Relaxed structures from a DFT study of these cases:
- the reaction O-H* + MoO2Cl2 → O-MoO2Cl* + HCl on amorphous HfO2 with 6.7 OH per nm²
- the reaction O-H* + MoO2Cl2 → O-MoOCl2(OH)* on amorphous HfO2 with 6.7 OH per nm²
- MoO2Cl2 adsorbed on amorphous HfO2 with 6.7 OH per nm²
- the reaction MoO2Cl2 → MoO2Cl* + Cl* on amorphous HfO2 with 6.7 OH per nm²

They can include metastable forms and reference structures, such as a clean host or a free molecule. Learned potentials proposed many of the starting structures, and made any amorphous part.

A slab (Cl2H14Hf28MoO65), relaxed in r2SCAN+rVV10 with the first 49 atoms held:
110
Lattice="11.0452 0 0 -0.3012 10.8186 0 0 0 32.5" pbc="T T F"
H 3.936 6.808 6
O 4.146 7.474 6.655
H 0.503 1.544 7.021
H 2.618 3.776 7.006
O 1.034 0.885 7.479
O 1.971 3.436 7.627
H 6.892 8.544 7.691
O 1.544 9.102 7.87
O 9.528 8.735 8.066
Hf 3.057 7.979 8.209
H 4.377 10.627 8.22
O 2.018 6.307 8.3
O 4.565 9.685 8.312
O 6.901 8.256 8.61
Hf -0.088 9.996 8.558
O 10.165 4.413 8.75
Hf 2.333 1.742 8.914
O 4.261 1.958 8.916
Hf 1.026 4.792 8.981
H 6.879 6.044 8.958
O 9.872 0.572 9.287
O 6.962 5.309 9.578
O 7.57 2.533 9.751
Hf 8.725 8.243 9.782
O 1.72 0.124 9.932
Hf 5.617 9.168 10.042
O 1.548 3.061 10.13
Hf 8.717 4.309 10.109
O 3.958 7.954 10.117
Hf 5.618 2.347 10.356
O 9.403 6.454 10.39
O 10.53 9.066 10.431
O 5.564 0.263 10.567
Hf 8.797 1.012 10.78
O 7.66 9.826 10.836
O 0.983 5.385 10.872
O 5.046 4.194 10.951
O 6.887 7.56 10.973
O 9.74 2.813 11.216
Hf 6.206 5.764 11.69
O 1.466 8.172 11.661
Hf 0.732 10.249 11.7
Hf -0.152 6.857 11.828
Hf 0.517 3.438 11.92
O 7.726 4.499 11.956
O 4.279 2.08 12.061
O 6.846 1.814 12.203
Hf 3.387 7.977 12.179
O 5.192 9.052 12.168
O 9.944 0.171 12.271
O 0.97 1.472 12.343
O 4.205 6.133 12.352
Hf 5.154 0.306 12.63
O 10.297 5.038 12.595
O 2.788 10.168 12.554
Hf 4.064 4.003 12.842
O 9.416 8.126 12.791
Hf 7.392 8.697 12.751
O 2.099 3.84 13.136
O 6.85 6.838 13.424
O 6.69 10.465 13.493
Hf 7.45 3.138 13.584
O 5.798 4.297 13.715
O 0.444 9.916 13.735
O 0.4 6.87 13.898
Hf 10.779 1.068 13.992
O -0.06 3.157 14.237
O 8.852 1.738 14.277
O 3.068 8.105 14.266
O 4.427 0.15 14.52
Hf 10.252 5.151 14.578
Hf 10.121 8.596 14.747
O 8.299 4.689 14.777
Hf 2.243 10.102 14.756
O 3.206 5.234 14.857
O 7.882 8.727 14.864
H 4.757 7.056 15.006
O 1.585 1.239 15.082
O 6.56 1.884 15.084
O 3.943 2.908 15.115
Hf 1.887 3.341 15.138
Hf 7.896 0.142 15.15
Hf 7.399 6.551 15.343
Hf 1.899 6.822 15.366
O 9.601 10.511 15.38
O 9.458 6.826 15.545
O 5.303 6.606 15.668
O 0.789 5.062 15.804
O 0.999 8.622 15.841
Hf 4.904 1.368 16.06
H 7.179 4.117 16.467
Hf 4.399 4.803 16.462
O 6.526 0.002 16.743
O 6.685 4.907 16.729
O 3.122 10.696 16.705
O 2.595 3.776 17.127
O 2.987 6.448 17.136
H 6.134 9.99 17.23
O 5.047 2.887 17.447
H 2.533 10.748 17.464
H 1.963 4.362 17.559
H 3.472 7.167 17.554
Cl 7.253 7.68 17.723
H 5.647 2.959 18.209
Cl 9.297 5.163 18.413
O 5.068 5.528 18.447
Mo 7.039 5.274 18.942
H 4.489 5.822 19.155
O 6.859 3.628 19.334
O 6.936 6.088 20.405

A slab (Cl2H14Hf28MoO65), relaxed in r2SCAN+rVV10 with the first 49 atoms held:
110
Lattice="11.0452 0 0 -0.3012 10.8186 0 0 0 32.5" pbc="T T F"
H 3.936 6.808 6
O 4.146 7.474 6.655
H 0.503 1.544 7.021
H 2.618 3.776 7.006
O 1.034 0.885 7.479
O 1.971 3.436 7.627
H 6.892 8.544 7.691
O 1.544 9.102 7.87
O 9.528 8.735 8.066
Hf 3.057 7.979 8.209
H 4.377 10.627 8.22
O 2.018 6.307 8.3
O 4.565 9.685 8.312
O 6.901 8.256 8.61
Hf -0.088 9.996 8.558
O 10.165 4.413 8.75
Hf 2.333 1.742 8.914
O 4.261 1.958 8.916
Hf 1.026 4.792 8.981
H 6.879 6.044 8.958
O 9.872 0.572 9.287
O 6.962 5.309 9.578
O 7.57 2.533 9.751
Hf 8.725 8.243 9.782
O 1.72 0.124 9.932
Hf 5.617 9.168 10.042
O 1.548 3.061 10.13
Hf 8.717 4.309 10.109
O 3.958 7.954 10.117
Hf 5.618 2.347 10.356
O 9.403 6.454 10.39
O 10.53 9.066 10.431
O 5.564 0.263 10.567
Hf 8.797 1.012 10.78
O 7.66 9.826 10.836
O 0.983 5.385 10.872
O 5.046 4.194 10.951
O 6.887 7.56 10.973
O 9.74 2.813 11.216
Hf 6.206 5.764 11.69
O 1.466 8.172 11.661
Hf 0.732 10.249 11.7
Hf -0.152 6.857 11.828
Hf 0.517 3.438 11.92
O 7.726 4.499 11.956
O 4.279 2.08 12.061
O 6.846 1.814 12.203
Hf 3.387 7.977 12.179
O 5.192 9.052 12.168
O 9.952 0.172 12.264
O 0.981 1.478 12.337
O 4.174 6.118 12.327
Hf 5.164 0.305 12.644
O 10.29 5.038 12.582
O 2.796 10.179 12.555
Hf 4.019 4.002 12.762
O 9.399 8.109 12.795
Hf 7.38 8.684 12.764
O 2.081 3.882 13.161
O 6.764 6.858 13.478
O 6.689 10.445 13.518
Hf 7.481 3.122 13.599
O 5.776 4.248 13.578
O 0.446 9.912 13.727
O 0.399 6.87 13.897
Hf 10.78 1.062 13.986
O -0.084 3.15 14.21
O 8.85 1.723 14.286
O 3.039 8.123 14.259
O 4.43 0.174 14.534
Hf 10.224 5.155 14.564
O 8.272 4.714 14.784
Hf 10.15 8.604 14.751
Hf 2.249 10.099 14.759
H 5.798 4.814 14.869
O 7.924 8.745 14.894
O 6.518 1.873 15.024
O 3.215 5.235 14.984
O 1.565 1.232 15.066
Hf 7.907 0.142 15.173
Hf 1.848 3.321 15.152
O 3.885 2.893 15.257
Hf 7.419 6.642 15.407
Hf 1.912 6.813 15.365
O 9.616 10.522 15.388
O 9.47 6.836 15.554
O 0.75 5.046 15.796
O 5.887 5.236 15.805
O 0.991 8.626 15.848
Hf 4.916 1.383 16.088
H 5.137 8.332 16.348
O 5.889 7.765 16.552
Hf 4.172 4.732 16.741
O 3.154 10.682 16.684
O 6.614 0.132 16.823
O 2.374 3.611 17.223
O 2.901 6.441 17.181
H 2.728 10.518 17.53
O 5.039 2.896 17.579
H 1.695 4.168 17.623
O 7.653 6.511 17.599
H 6.372 10.313 17.551
H 3.178 7.077 17.865
H 5.727 3.03 18.236
O 5.154 5.636 18.394
Mo 6.494 7.462 18.504
O 7.256 8.962 18.684
Cl 4.321 8.531 18.944
H 4.728 5.569 19.255
Cl 6.716 6.733 20.669

A slab (Cl2H14Hf28MoO65), relaxed in r2SCAN+rVV10 with the first 49 atoms held:
110
Lattice="11.0452 0 0 -0.3012 10.8186 0 0 0 32.5" pbc="T T F"
H 3.936 6.808 6
O 4.146 7.474 6.655
H 0.503 1.544 7.021
H 2.618 3.776 7.006
O 1.034 0.885 7.479
O 1.971 3.436 7.627
H 6.892 8.544 7.691
O 1.544 9.102 7.87
O 9.528 8.735 8.066
Hf 3.057 7.979 8.209
H 4.377 10.627 8.22
O 2.018 6.307 8.3
O 4.565 9.685 8.312
O 6.901 8.256 8.61
Hf -0.088 9.996 8.558
O 10.165 4.413 8.75
Hf 2.333 1.742 8.914
O 4.261 1.958 8.916
Hf 1.026 4.792 8.981
H 6.879 6.044 8.958
O 9.872 0.572 9.287
O 6.962 5.309 9.578
O 7.57 2.533 9.751
Hf 8.725 8.243 9.782
O 1.72 0.124 9.932
Hf 5.617 9.168 10.042
O 1.548 3.061 10.13
Hf 8.717 4.309 10.109
O 3.958 7.954 10.117
Hf 5.618 2.347 10.356
O 9.403 6.454 10.39
O 10.53 9.066 10.431
O 5.564 0.263 10.567
Hf 8.797 1.012 10.78
O 7.66 9.826 10.836
O 0.983 5.385 10.872
O 5.046 4.194 10.951
O 6.887 7.56 10.973
O 9.74 2.813 11.216
Hf 6.206 5.764 11.69
O 1.466 8.172 11.661
Hf 0.732 10.249 11.7
Hf -0.152 6.857 11.828
Hf 0.517 3.438 11.92
O 7.726 4.499 11.956
O 4.279 2.08 12.061
O 6.846 1.814 12.203
Hf 3.387 7.977 12.179
O 5.192 9.052 12.168
O 9.973 0.178 12.243
O 1 1.486 12.338
O 4.167 6.117 12.324
Hf 5.161 0.296 12.638
O 10.309 5.043 12.602
O 2.793 10.193 12.555
Hf 4.032 3.984 12.791
Hf 7.392 8.675 12.761
O 9.402 8.09 12.867
O 2.081 3.95 13.157
O 6.729 6.878 13.435
O 6.722 10.446 13.501
Hf 7.469 3.142 13.576
O 5.789 4.307 13.599
O 0.441 9.902 13.732
O 0.384 6.866 13.944
Hf 10.78 1.074 13.969
O -0.061 3.152 14.198
O 3.017 8.119 14.24
O 8.852 1.765 14.272
O 4.477 0.092 14.542
Hf 10.284 5.118 14.594
O 8.283 4.795 14.677
H 5.685 5.075 14.831
Hf 10.183 8.628 14.844
Hf 2.256 10.087 14.755
O 7.884 8.682 14.938
O 6.531 1.879 15.009
O 3.895 2.852 15.025
O 3.269 5.286 15.048
O 1.55 1.228 15.07
Hf 1.888 3.309 15.125
Hf 7.889 0.175 15.154
Hf 7.512 6.603 15.317
O 9.586 10.546 15.311
Hf 1.93 6.807 15.387
O 9.564 6.796 15.734
O 0.842 5.016 15.765
O 5.81 5.519 15.753
O 1.024 8.664 15.853
Hf 4.88 1.423 16.012
O 3.104 10.788 16.701
O 6.547 0.102 16.773
Hf 4.207 4.832 16.832
O 2.486 3.555 17.191
O 2.923 6.519 17.238
H 6.159 10.152 17.345
H 2.781 0.069 17.426
O 5.139 2.977 17.436
O 7.515 6.722 17.4
H 1.756 3.995 17.645
Cl 9.373 4.287 17.554
H 6.796 6.26 17.89
Cl 9.4 8.972 17.852
H 2.446 6.752 18.042
H 5.798 3.09 18.128
O 0.214 6.631 18.063
Mo 9.554 6.615 18.121
O 5.191 5.543 18.446
H 4.91 6.272 19.001
O 9.162 6.48 19.744

A slab (Cl2H14Hf28MoO65), relaxed in r2SCAN+rVV10 with the first 49 atoms held:
110
Lattice="11.0452 0 0 -0.3012 10.8186 0 0 0 32.5" pbc="T T F"
H 3.936 6.808 6
O 4.146 7.474 6.655
H 0.503 1.544 7.021
H 2.618 3.776 7.006
O 1.034 0.885 7.479
O 1.971 3.436 7.627
H 6.892 8.544 7.691
O 1.544 9.102 7.87
O 9.528 8.735 8.066
Hf 3.057 7.979 8.209
H 4.377 10.627 8.22
O 2.018 6.307 8.3
O 4.565 9.685 8.312
O 6.901 8.256 8.61
Hf -0.088 9.996 8.558
O 10.165 4.413 8.75
Hf 2.333 1.742 8.914
O 4.261 1.958 8.916
Hf 1.026 4.792 8.981
H 6.879 6.044 8.958
O 9.872 0.572 9.287
O 6.962 5.309 9.578
O 7.57 2.533 9.751
Hf 8.725 8.243 9.782
O 1.72 0.124 9.932
Hf 5.617 9.168 10.042
O 1.548 3.061 10.13
Hf 8.717 4.309 10.109
O 3.958 7.954 10.117
Hf 5.618 2.347 10.356
O 9.403 6.454 10.39
O 10.53 9.066 10.431
O 5.564 0.263 10.567
Hf 8.797 1.012 10.78
O 7.66 9.826 10.836
O 0.983 5.385 10.872
O 5.046 4.194 10.951
O 6.887 7.56 10.973
O 9.74 2.813 11.216
Hf 6.206 5.764 11.69
O 1.466 8.172 11.661
Hf 0.732 10.249 11.7
Hf -0.152 6.857 11.828
Hf 0.517 3.438 11.92
O 7.726 4.499 11.956
O 4.279 2.08 12.061
O 6.846 1.814 12.203
Hf 3.387 7.977 12.179
O 5.192 9.052 12.168
O 9.949 0.173 12.267
O 0.979 1.476 12.335
O 4.175 6.119 12.326
Hf 5.171 0.309 12.646
O 10.286 5.036 12.579
O 2.795 10.174 12.558
Hf 4.018 4.004 12.757
O 9.398 8.114 12.793
Hf 7.38 8.683 12.767
O 2.082 3.874 13.161
O 6.767 6.858 13.494
O 6.691 10.444 13.517
Hf 7.476 3.124 13.601
O 5.772 4.252 13.574
O 0.446 9.911 13.726
O 0.401 6.866 13.887
Hf 10.78 1.062 13.986
O -0.084 3.147 14.207
O 8.848 1.728 14.293
O 3.052 8.116 14.264
O 4.427 0.168 14.533
Hf 10.216 5.148 14.559
Hf 10.149 8.609 14.747
O 8.265 4.71 14.796
Hf 2.249 10.096 14.76
H 5.789 4.839 14.865
O 7.918 8.747 14.902
O 6.5 1.871 14.995
O 3.204 5.222 14.983
O 1.567 1.228 15.067
Hf 7.906 0.148 15.173
Hf 1.844 3.322 15.155
O 3.884 2.892 15.285
Hf 7.423 6.65 15.425
Hf 1.905 6.805 15.353
O 9.616 10.523 15.387
O 9.471 6.836 15.527
O 0.742 5.043 15.793
O 5.868 5.265 15.797
O 0.988 8.62 15.841
Hf 4.919 1.37 16.085
H 5.074 8.029 16.165
O 5.9 7.768 16.596
Hf 4.162 4.715 16.748
O 3.167 10.659 16.692
O 6.638 0.186 16.831
O 2.929 6.461 17.142
O 2.367 3.596 17.227
H 2.726 10.498 17.531
O 5.076 2.892 17.582
H 6.405 10.377 17.579
H 1.696 4.132 17.667
H 3.117 7.047 17.893
Cl 7.92 6.396 18.009
H 5.786 2.912 18.228
O 5.012 5.664 18.417
O 4.207 8.318 18.636
Mo 5.819 7.775 18.663
O 6.733 9.204 18.802
H 5.612 5.137 18.953
Cl 6.13 7.013 20.813

A slab (Cl2H14Hf28MoO65), relaxed in r2SCAN+rVV10 with the first 49 atoms held:
110
Lattice="11.0452 0 0 -0.3012 10.8186 0 0 0 32.5" pbc="T T F"
H 3.936 6.808 6
O 4.146 7.474 6.655
H 0.503 1.544 7.021
H 2.618 3.776 7.006
O 1.034 0.885 7.479
O 1.971 3.436 7.627
H 6.892 8.544 7.691
O 1.544 9.102 7.87
O 9.528 8.735 8.066
Hf 3.057 7.979 8.209
H 4.377 10.627 8.22
O 2.018 6.307 8.3
O 4.565 9.685 8.312
O 6.901 8.256 8.61
Hf -0.088 9.996 8.558
O 10.165 4.413 8.75
Hf 2.333 1.742 8.914
O 4.261 1.958 8.916
Hf 1.026 4.792 8.981
H 6.879 6.044 8.958
O 9.872 0.572 9.287
O 6.962 5.309 9.578
O 7.57 2.533 9.751
Hf 8.725 8.243 9.782
O 1.72 0.124 9.932
Hf 5.617 9.168 10.042
O 1.548 3.061 10.13
Hf 8.717 4.309 10.109
O 3.958 7.954 10.117
Hf 5.618 2.347 10.356
O 9.403 6.454 10.39
O 10.53 9.066 10.431
O 5.564 0.263 10.567
Hf 8.797 1.012 10.78
O 7.66 9.826 10.836
O 0.983 5.385 10.872
O 5.046 4.194 10.951
O 6.887 7.56 10.973
O 9.74 2.813 11.216
Hf 6.206 5.764 11.69
O 1.466 8.172 11.661
Hf 0.732 10.249 11.7
Hf -0.152 6.857 11.828
Hf 0.517 3.438 11.92
O 7.726 4.499 11.956
O 4.279 2.08 12.061
O 6.846 1.814 12.203
Hf 3.387 7.977 12.179
O 5.192 9.052 12.168
O 9.981 0.178 12.24
O 1.009 1.491 12.342
O 4.176 6.123 12.339
Hf 5.162 0.292 12.636
O 10.307 5.044 12.598
O 2.789 10.195 12.565
Hf 7.425 8.696 12.749
Hf 4.034 3.962 12.805
O 9.413 8.085 12.864
O 2.075 3.995 13.156
O 6.754 6.885 13.427
O 6.726 10.461 13.482
Hf 7.486 3.14 13.569
O 5.802 4.326 13.598
O 0.437 9.904 13.753
Hf 10.786 1.076 13.974
O 0.399 6.861 13.962
O -0.047 3.156 14.202
O 3.015 8.118 14.244
O 8.855 1.762 14.253
O 4.489 0.087 14.545
Hf 10.296 5.131 14.586
O 8.31 4.742 14.705
H 5.735 5.001 14.811
Hf 2.259 10.098 14.758
O 3.886 2.816 14.878
Hf 10.174 8.649 14.929
O 7.895 8.715 14.903
O 6.54 1.902 15.018
Hf 7.883 0.175 15.145
O 1.554 1.239 15.082
Hf 1.9 3.326 15.117
O 3.266 5.272 15.094
Hf 7.501 6.6 15.264
O 9.584 10.58 15.333
Hf 1.937 6.819 15.39
O 5.855 5.479 15.746
O 9.513 6.768 15.689
O 0.823 5.004 15.821
O 1.046 8.664 15.884
Hf 4.86 1.464 15.981
O 3.41 0.004 16.703
O 6.518 0.103 16.744
Hf 4.259 4.915 16.858
O 2.637 3.501 17.166
O 3.016 6.609 17.203
O 9.56 8.756 17.246
O 7.215 7.331 17.251
H 6.07 10.121 17.259
H 2.778 0.119 17.419
O 5.262 3.072 17.378
H 6.198 3.207 17.579
H 1.933 3.821 17.745
H 6.518 6.82 17.757
Cl 8.564 4.897 18.032
H 3.011 7.102 18.027
Mo 9.094 7.317 18.096
O 5.223 5.84 18.4
Cl 0.194 6.602 18.606
H 5.783 5.322 18.987
O 8.576 7.8 19.609

A slab (Cl2H14Hf28MoO65), relaxed in r2SCAN+rVV10 with the first 49 atoms held:
110
Lattice="11.0452 0 0 -0.3012 10.8186 0 0 0 32.5" pbc="T T F"
H 3.936 6.808 6
O 4.146 7.474 6.655
H 0.503 1.544 7.021
H 2.618 3.776 7.006
O 1.034 0.885 7.479
O 1.971 3.436 7.627
H 6.892 8.544 7.691
O 1.544 9.102 7.87
O 9.528 8.735 8.066
Hf 3.057 7.979 8.209
H 4.377 10.627 8.22
O 2.018 6.307 8.3
O 4.565 9.685 8.312
O 6.901 8.256 8.61
Hf -0.088 9.996 8.558
O 10.165 4.413 8.75
Hf 2.333 1.742 8.914
O 4.261 1.958 8.916
Hf 1.026 4.792 8.981
H 6.879 6.044 8.958
O 9.872 0.572 9.287
O 6.962 5.309 9.578
O 7.57 2.533 9.751
Hf 8.725 8.243 9.782
O 1.72 0.124 9.932
Hf 5.617 9.168 10.042
O 1.548 3.061 10.13
Hf 8.717 4.309 10.109
O 3.958 7.954 10.117
Hf 5.618 2.347 10.356
O 9.403 6.454 10.39
O 10.53 9.066 10.431
O 5.564 0.263 10.567
Hf 8.797 1.012 10.78
O 7.66 9.826 10.836
O 0.983 5.385 10.872
O 5.046 4.194 10.951
O 6.887 7.56 10.973
O 9.74 2.813 11.216
Hf 6.206 5.764 11.69
O 1.466 8.172 11.661
Hf 0.732 10.249 11.7
Hf -0.152 6.857 11.828
Hf 0.517 3.438 11.92
O 7.726 4.499 11.956
O 4.279 2.08 12.061
O 6.846 1.814 12.203
Hf 3.387 7.977 12.179
O 5.192 9.052 12.168
O 10.015 0.162 12.203
O 1.016 1.497 12.335
O 4.198 6.126 12.345
O 2.798 10.18 12.529
Hf 5.137 0.283 12.642
O 10.256 5.043 12.619
Hf 4.051 3.975 12.845
O 9.395 8.146 12.786
Hf 7.37 8.723 12.766
O 2.084 3.97 13.135
Hf 7.475 3.072 13.528
O 6.789 6.914 13.549
O 6.672 10.475 13.519
O 5.856 4.344 13.579
O 0.453 9.903 13.717
O 0.385 6.888 13.904
Hf 10.788 1.059 13.954
O 8.851 1.686 14.082
O -0.062 3.146 14.189
O 3.019 8.148 14.238
O 4.403 0.12 14.518
Hf 10.258 5.156 14.596
Hf 10.148 8.612 14.725
H 5.825 4.993 14.834
Hf 2.232 10.098 14.767
O 7.919 8.865 14.916
O 6.496 1.923 14.958
O 3.89 2.866 14.974
O 3.266 5.29 15.001
O 1.56 1.234 15.055
Hf 1.873 3.302 15.101
Hf 7.924 0.217 15.206
Hf 1.94 6.835 15.345
O 9.65 10.538 15.341
O 8.532 4.144 15.37
O 9.302 6.792 15.394
Hf 7.25 6.982 15.561
O 0.798 5.076 15.724
O 5.908 5.399 15.781
O 0.954 8.622 15.847
Hf 4.885 1.385 15.998
O 6.085 10.776 16.618
O 8.553 1.768 16.721
O 3.058 10.783 16.694
Hf 4.196 4.815 16.781
O 6.119 8.086 16.786
H 5.927 9.82 16.826
Mo 8.701 3.438 17.143
O 2.453 3.557 17.136
O 2.852 6.495 17.181
H 2.746 0.082 17.426
O 5.092 2.954 17.415
O 10.327 3.602 17.519
H 5.637 7.577 17.459
H 1.732 3.96 17.636
Cl 8.07 5.805 17.853
H 3.007 6.958 18.008
H 5.664 2.947 18.198
O 4.9 5.736 18.408
H 5.751 5.507 18.797
Cl 7.637 3.028 19.212

A slab (H14Hf28O63), relaxed in r2SCAN+rVV10 with the first 49 atoms held:
105
Lattice="11.0452 0 0 -0.3012 10.8186 0 0 0 32.5" pbc="T T F"
H 3.936 6.808 6
O 4.146 7.474 6.655
H 0.503 1.544 7.021
H 2.618 3.776 7.006
O 1.034 0.885 7.479
O 1.971 3.436 7.627
H 6.892 8.544 7.691
O 1.544 9.102 7.87
O 9.528 8.735 8.066
Hf 3.057 7.979 8.209
H 4.377 10.627 8.22
O 2.018 6.307 8.3
O 4.565 9.685 8.312
O 6.901 8.256 8.61
Hf -0.088 9.996 8.558
O 10.165 4.413 8.75
Hf 2.333 1.742 8.914
O 4.261 1.958 8.916
Hf 1.026 4.792 8.981
H 6.879 6.044 8.958
O 9.872 0.572 9.287
O 6.962 5.309 9.578
O 7.57 2.533 9.751
Hf 8.725 8.243 9.782
O 1.72 0.124 9.932
Hf 5.617 9.168 10.042
O 1.548 3.061 10.13
Hf 8.717 4.309 10.109
O 3.958 7.954 10.117
Hf 5.618 2.347 10.356
O 9.403 6.454 10.39
O 10.53 9.066 10.431
O 5.564 0.263 10.567
Hf 8.797 1.012 10.78
O 7.66 9.826 10.836
O 0.983 5.385 10.872
O 5.046 4.194 10.951
O 6.887 7.56 10.973
O 9.74 2.813 11.216
Hf 6.206 5.764 11.69
O 1.466 8.172 11.661
Hf 0.732 10.249 11.7
Hf -0.152 6.857 11.828
Hf 0.517 3.438 11.92
O 7.726 4.499 11.956
O 4.279 2.08 12.061
O 6.846 1.814 12.203
Hf 3.387 7.977 12.179
O 5.192 9.052 12.168
O 9.959 0.165 12.261
O 0.983 1.479 12.34
O 4.173 6.112 12.333
O 2.795 10.179 12.55
Hf 5.156 0.3 12.637
O 10.295 5.037 12.593
Hf 7.384 8.696 12.743
Hf 4.03 3.999 12.772
O 9.407 8.093 12.79
O 2.089 3.89 13.16
O 6.736 6.884 13.467
O 6.695 10.459 13.482
Hf 7.478 3.128 13.611
O 5.774 4.252 13.618
O 0.45 9.902 13.728
O 0.389 6.869 13.913
Hf 10.789 1.063 13.989
O -0.069 3.154 14.224
O 3.017 8.108 14.238
O 8.861 1.729 14.262
O 4.439 0.133 14.533
Hf 10.224 5.148 14.578
O 8.279 4.7 14.807
Hf 10.157 8.596 14.752
O 7.94 8.761 14.835
Hf 2.249 10.086 14.759
H 5.783 4.889 14.941
O 3.202 5.201 15.042
Hf 7.912 0.13 15.138
O 1.569 1.222 15.071
O 6.56 1.861 15.08
Hf 1.865 3.326 15.157
O 3.895 2.847 15.265
Hf 7.427 6.693 15.375
Hf 1.925 6.799 15.359
O 9.628 10.519 15.391
O 9.465 6.837 15.615
O 0.744 5.047 15.819
O 5.87 5.333 15.859
O 0.995 8.616 15.861
Hf 4.928 1.332 16.082
O 3.107 10.692 16.711
O 6.245 10.701 16.703
Hf 4.188 4.675 16.825
O 6.681 7.654 16.972
H 6.155 9.774 16.994
O 2.353 3.58 17.242
O 2.96 6.488 17.172
H 2.487 10.793 17.439
O 5.055 2.804 17.578
H 1.67 4.142 17.625
H 6.166 7.109 17.579
H 3.001 7.032 17.959
H 5.487 2.967 18.419
O 4.935 5.271 18.585
H 4.691 5.918 19.244

A slab (H14Hf28O63), relaxed in r2SCAN+rVV10 with the first 49 atoms held:
105
Lattice="11.0452 0 0 -0.3012 10.8186 0 0 0 32.5" pbc="T T F"
H 3.936 6.808 6
O 4.147 7.473 6.655
H 0.503 1.544 7.021
H 2.618 3.776 7.005
O 1.034 0.885 7.479
O 1.971 3.436 7.627
H 6.892 8.544 7.691
O 1.544 9.102 7.869
O 9.528 8.735 8.066
Hf 3.057 7.979 8.209
H 4.377 10.627 8.22
O 2.018 6.307 8.3
O 4.565 9.685 8.312
O 6.901 8.257 8.61
Hf -0.088 9.996 8.559
O 10.165 4.413 8.75
Hf 2.333 1.742 8.914
O 4.261 1.958 8.916
Hf 1.026 4.792 8.981
H 6.879 6.044 8.958
O 9.872 0.572 9.287
O 6.962 5.309 9.578
O 7.571 2.533 9.751
Hf 8.725 8.243 9.782
O 1.72 0.124 9.932
Hf 5.617 9.168 10.042
O 1.548 3.061 10.13
Hf 8.717 4.309 10.109
O 3.958 7.954 10.117
Hf 5.618 2.347 10.356
O 9.403 6.454 10.389
O 10.53 9.066 10.431
O 5.564 0.263 10.567
Hf 8.797 1.012 10.78
O 7.66 9.826 10.836
O 0.983 5.385 10.872
O 5.046 4.194 10.951
O 6.887 7.56 10.973
O 9.74 2.813 11.216
Hf 6.206 5.764 11.69
O 1.466 8.172 11.661
Hf 0.733 10.249 11.7
Hf -0.152 6.857 11.828
Hf 0.517 3.438 11.92
O 7.726 4.499 11.956
O 4.279 2.079 12.061
O 6.846 1.814 12.203
Hf 3.387 7.977 12.179
O 5.192 9.052 12.168
O 9.917 0.171 12.285
O 0.956 1.468 12.341
O 4.172 6.118 12.328
O 10.297 5.037 12.586
O 2.785 10.18 12.55
Hf 5.164 0.312 12.658
Hf 7.387 8.716 12.746
Hf 4.028 4.004 12.769
O 9.401 8.096 12.82
O 2.093 3.855 13.167
O 6.769 6.869 13.444
O 6.683 10.446 13.513
Hf 7.477 3.104 13.602
O 5.784 4.289 13.587
O 0.434 9.899 13.731
O 0.403 6.851 13.911
Hf 10.754 1.057 14.003
O -0.069 3.153 14.217
O 3.02 8.112 14.243
O 8.854 1.756 14.354
O 4.411 0.143 14.539
Hf 10.262 5.136 14.57
O 8.29 4.731 14.774
H 5.795 4.91 14.839
Hf 10.157 8.602 14.776
Hf 2.243 10.096 14.76
O 6.467 1.894 14.937
O 7.881 8.706 14.898
O 3.231 5.21 14.989
O 1.547 1.216 15.078
Hf 7.851 0.141 15.21
Hf 1.889 3.293 15.171
O 3.903 2.871 15.344
Hf 7.466 6.632 15.292
Hf 1.936 6.8 15.363
O 9.598 10.491 15.402
O 9.479 6.819 15.628
O 0.775 5.038 15.816
O 5.887 5.361 15.777
O 0.981 8.601 15.863
Hf 5.014 1.238 16.141
O 6.561 0.027 16.708
Hf 4.209 4.657 16.732
O 3.082 10.672 16.709
O 6.632 7.46 17.146
O 2.988 6.445 17.151
H 6.435 8.406 17.243
O 2.375 3.624 17.264
H 2.469 10.738 17.446
O 5.119 2.846 17.581
H 1.703 4.218 17.619
H 5.981 6.866 17.67
H 3.181 6.915 17.965
H 5.738 2.862 18.313
O 5.114 5.69 18.334
H 5.704 5.256 18.954
